Relaxed crystal structures

Cs6TeI2 (Fm-3m), relaxed in PBE:
{"group": "Fm-3m", "cell": {"a": 14.168}, "sites": [["I", "8c", 0.25, 0.25, 0.25], ["Te", "4a", 0, 0, 0], ["Cs", "24e", 0.2544, 0, 0]]}

Cs6Na2Te (Fm-3m), relaxed in PBE:
{"group": "Fm-3m", "cell": {"a": 14.68}, "sites": [["Na", "8c", 0.25, 0.25, 0.25], ["Te", "4a", 0, 0, 0], ["Cs", "24e", 0.2479, 0, 0]]}
